Relaxed structures from a DFT study of these cases:
- HfI4 adsorbed on a full inhibitor layer of bis(dimethylamino)dimethylsilane (bound by SiMe2(NMe2)2 → SiC4H12N* + C2H6N*; 1.3 per nm²), less one molecule per cell, on bare W(110)
- the reaction HfI4 → HfI4* (between the inhibitors) at a full inhibitor layer of bis(dimethylamino)dimethylsilane (bound by SiMe2(NMe2)2 → SiC4H12N* + C2H6N*; 1.3 per nm²) on bare W(110)
- the reaction HfI4 → HfI3* + I* at a full inhibitor layer of bis(dimethylamino)dimethylsilane (bound by SiMe2(NMe2)2 → SiC4H12N* + C2H6N*; 1.3 per nm²) on bare W(110)
- the reaction HfI4 → HfI3* + I* at a full inhibitor layer of bis(dimethylamino)dimethylsilane (bound by SiMe2(NMe2)2 → SiC4H12N* + C2H6N*; 1.3 per nm²), less one molecule per cell, on bare W(110)
- the reaction [C2H6N]* + HfI4 → I* + [C2H6N]HfI3 at a full inhibitor layer of bis(dimethylamino)dimethylsilane (bound by SiMe2(NMe2)2 → SiC4H12N* + C2H6N*; 1.3 per nm²) on bare W(110)
- HfI4 adsorbed on a full inhibitor layer of bis(dimethylamino)dimethylsilane (bound by SiMe2(NMe2)2 → SiC4H12N* + C2H6N*; 1.3 per nm²) on bare W(110)

They can include metastable forms and reference structures, such as a clean host or a free molecule. Learned potentials proposed many of the starting structures, and made any amorphous part.

A slab (C6H18HfI4N2SiW84), relaxed in r2SCAN+rVV10 with the first 42 atoms held:
116
Lattice="12.9382 0 0 -5.9863 11.47 0 0 0 25" pbc="T T F"
W 3.862 0.273 6
W 11.586 0.819 6
W 6.373 1.365 6
W 1.159 1.912 6
W 8.883 2.458 6
W 3.669 3.004 6
W -1.545 3.55 6
W 6.179 4.096 6
W 0.965 4.643 6
W 8.69 5.189 6
W 3.476 5.735 6
W -1.738 6.281 6
W 5.986 6.827 6
W 0.772 7.374 6
W 8.497 7.92 6
W 3.283 8.466 6
W -1.931 9.012 6
W 5.793 9.558 6
W 0.579 10.104 6
W -4.635 10.651 6
W 3.09 11.197 6
W 0 0 8.235
W 7.724 0.546 8.235
W 2.51 1.092 8.235
W 10.235 1.639 8.235
W 5.021 2.185 8.235
W -0.193 2.731 8.235
W 7.531 3.277 8.235
W 2.317 3.823 8.235
W 10.042 4.37 8.235
W 4.828 4.916 8.235
W -0.386 5.462 8.235
W 7.338 6.008 8.235
W 2.124 6.554 8.235
W -3.09 7.101 8.235
W 4.635 7.647 8.235
W -0.579 8.193 8.235
W 7.145 8.739 8.235
W 1.931 9.285 8.235
W -3.283 9.832 8.235
W 4.441 10.378 8.235
W -0.772 10.924 8.235
W 3.86 0.273 10.479
W 11.586 0.811 10.494
W 6.38 1.363 10.494
W 1.146 1.915 10.462
W 8.883 2.437 10.474
W 3.676 2.989 10.451
W -1.538 3.557 10.469
W 6.185 4.096 10.482
W 0.963 4.631 10.459
W 8.682 5.18 10.48
W 3.483 5.736 10.454
W -1.746 6.287 10.455
W 5.994 6.833 10.472
W 0.765 7.376 10.456
W 8.485 7.913 10.479
W 3.301 8.477 10.47
W -1.929 9.021 10.477
W 5.794 9.558 10.471
W 0.582 10.109 10.466
W -4.635 10.654 10.48
W 3.087 11.194 10.486
W 2.484 1.075 12.645
W 10.253 1.641 12.601
W 5.012 2.236 12.639
W 2.321 3.828 12.618
W 10.04 4.331 12.584
W 4.782 4.922 12.606
W -0.426 5.49 12.624
W 2.142 6.557 12.625
W -3.09 7.071 12.629
W 4.644 7.645 12.61
W 7.156 8.718 12.629
W 1.899 9.27 12.619
W -3.316 9.805 12.632
W -5.975 11.462 12.623
W 7.487 3.289 12.708
W 7.382 5.986 12.734
W -0.573 8.256 12.671
W -0.785 10.91 12.659
W 7.747 0.572 12.75
W -0.164 2.763 12.792
W 4.475 10.37 12.777
N 7.419 4.612 14.47
H 7.675 1.5 14.662
H 9.538 4.491 14.826
H 5.292 4.639 14.834
Hf 1.155 4.896 14.905
Si 2.446 10.372 14.85
I 4.14 0.826 14.965
N 4.27 10.169 15.04
I -1.223 6.838 15.061
H 4.084 8.045 15.066
C 7.951 0.675 15.383
C 6.253 4.612 15.371
C 8.585 4.616 15.367
H 10.727 0.699 15.46
H 5.712 8.685 15.45
C 4.637 8.845 15.58
I -0.275 2.649 15.704
H 6.068 11.033 15.705
C 4.989 11.176 15.824
H 8.661 5.558 15.924
H 7.062 0.572 16.01
H 8.757 1.126 15.965
H 6.221 3.702 15.984
H 6.277 5.488 16.03
H 8.52 3.783 16.077
H 1.839 8.309 16.177
H 0.593 9.562 16.238
C 1.67 9.381 16.258
H 4.386 8.774 16.645
H 4.735 11.102 16.891
I 2.837 5.478 17.021
H 2.062 9.725 17.222
